Relaxed structures: Zn0.0625Cd0.9375Se/Zn0.125Cd0.8125Mg0.0625Se on Zn0.125Cd0.875Se(001)

Each layer is strained to the substrate's lattice, and an alloy is one quasirandom cell.

Bulk Zn0.125Cd0.8125Mg0.0625Se, strained in its (001) plane (13 Cd, 1 Mg, 16 Se and 2 Zn atoms), relaxed in r2SCAN+rVV10:
32
Lattice="8.5659 0 0 0 8.5659 0 0 0 12.0458" pbc="T T T"
Cd 4.32 4.316 0.774
Cd 8.534 4.313 0.76
Cd 4.315 8.533 0.791
Zn 8.538 8.534 0.778
Se 2.029 8.555 2.145
Se 2.141 4.286 2.245
Se 6.539 8.447 2.258
Se 6.429 4.393 2.358
Cd 2.124 2.108 3.724
Cd 6.442 2.109 3.714
Zn 6.445 6.442 3.726
Cd 2.127 6.45 3.744
Se 4.402 6.437 5.131
Se 4.287 2.14 5.243
Se 8.451 6.423 5.163
Se 8.562 2.143 5.276
Cd 4.312 8.537 6.743
Cd 4.315 4.32 6.753
Cd 8.539 4.317 6.764
Cd 8.536 8.532 6.751
Se 2.137 4.289 8.286
Se 6.423 8.522 8.325
Se 2.141 8.556 8.252
Se 6.433 4.338 8.36
Cd 2.105 2.121 9.829
Cd 6.449 2.129 9.822
Cd 2.111 6.441 9.831
Mg 6.45 6.452 9.815
Se 4.336 6.428 11.248
Se 4.286 2.139 11.332
Se 8.548 2.026 11.436
Se 8.511 6.542 11.356

A superlattice of the two layers (41 Cd, 1 Mg, 48 Se and 6 Zn atoms), relaxed in r2SCAN:
96
Lattice="8.5659 0 0 0 8.5659 0 0 0 36.4569" pbc="T T T"
Cd 4.306 4.318 0.665
Cd 8.547 4.31 0.707
Cd 4.298 8.544 0.724
Zn 8.538 8.546 0.763
Se 2.033 8.54 2.135
Se 2.158 4.303 2.211
Se 6.525 8.561 2.185
Se 6.412 4.29 2.259
Cd 2.128 2.12 3.719
Cd 6.437 2.123 3.768
Cd 2.128 6.444 3.764
Cd 6.437 6.446 3.781
Se 0.014 2.144 5.317
Se 4.269 2.136 5.294
Se 0.006 6.423 5.339
Se 4.277 6.43 5.314
Cd 0.004 0.006 6.877
Cd 4.281 0.005 6.87
Cd 0.004 4.277 6.885
Cd 4.28 4.278 6.877
Se 2.144 0 8.426
Se 6.424 0.001 8.42
Se 6.431 4.283 8.445
Se 2.136 4.283 8.451
Cd 2.119 2.128 9.995
Cd 6.449 2.128 9.994
Cd 2.119 6.438 9.998
Cd 6.449 6.438 9.997
Se 4.283 2.156 11.511
Se 4.283 6.409 11.518
Se 0.002 2.035 11.589
Se 0.003 6.533 11.597
Zn 0.006 0.006 13.009
Cd 4.278 0.004 13.042
Cd 0.005 4.279 13.023
Cd 4.277 4.279 13.088
Se 2.017 0.016 14.45
Se 6.549 0.008 14.429
Se 2.114 4.266 14.619
Se 6.451 4.274 14.598
Cd 2.076 2.082 16.127
Cd 6.479 2.082 16.083
Cd 2.08 6.481 16.068
Cd 6.483 6.482 16.054
Se 4.287 6.449 17.525
Se 4.298 2.115 17.582
Se 8.558 6.553 17.698
Se 8.537 2.007 17.754
Cd 4.316 4.306 19.075
Cd 8.535 4.301 19.114
Cd 4.312 8.54 19.134
Zn 8.538 8.535 19.175
Se 2.038 8.56 20.521
Se 2.155 4.277 20.592
Se 6.526 8.446 20.623
Se 6.413 4.39 20.695
Cd 2.127 2.115 22.103
Cd 6.438 2.116 22.081
Cd 2.13 6.438 22.106
Zn 6.438 6.431 22.087
Se 4.401 6.435 23.507
Se 8.448 6.42 23.53
Se 4.29 2.139 23.625
Se 8.558 2.142 23.651
Cd 4.317 4.321 25.138
Cd 8.538 4.317 25.146
Cd 4.314 8.536 25.131
Cd 8.535 8.529 25.136
Se 2.143 8.555 26.646
Se 2.138 4.289 26.672
Se 6.433 4.339 26.749
Se 6.423 8.512 26.723
Cd 2.113 2.125 28.228
Cd 6.443 2.13 28.219
Cd 2.118 6.435 28.231
Mg 6.444 6.441 28.22
Se 4.34 6.411 29.666
Se 8.51 6.535 29.748
Se 8.549 2.033 29.83
Se 4.289 2.158 29.75
Cd 8.538 4.316 31.218
Cd 4.318 8.535 31.237
Zn 8.538 8.534 31.212
Cd 4.326 4.32 31.283
Se 2.023 8.549 32.579
Se 2.123 4.292 32.743
Se 6.549 8.451 32.698
Se 6.462 4.403 32.862
Cd 2.082 2.081 34.187
Cd 6.482 2.09 34.189
Cd 2.091 6.478 34.229
Zn 6.486 6.48 34.216
Se 4.28 2.124 35.65
Se 4.401 6.46 35.555
Se 8.454 6.554 35.725
Se 0 2.014 35.82
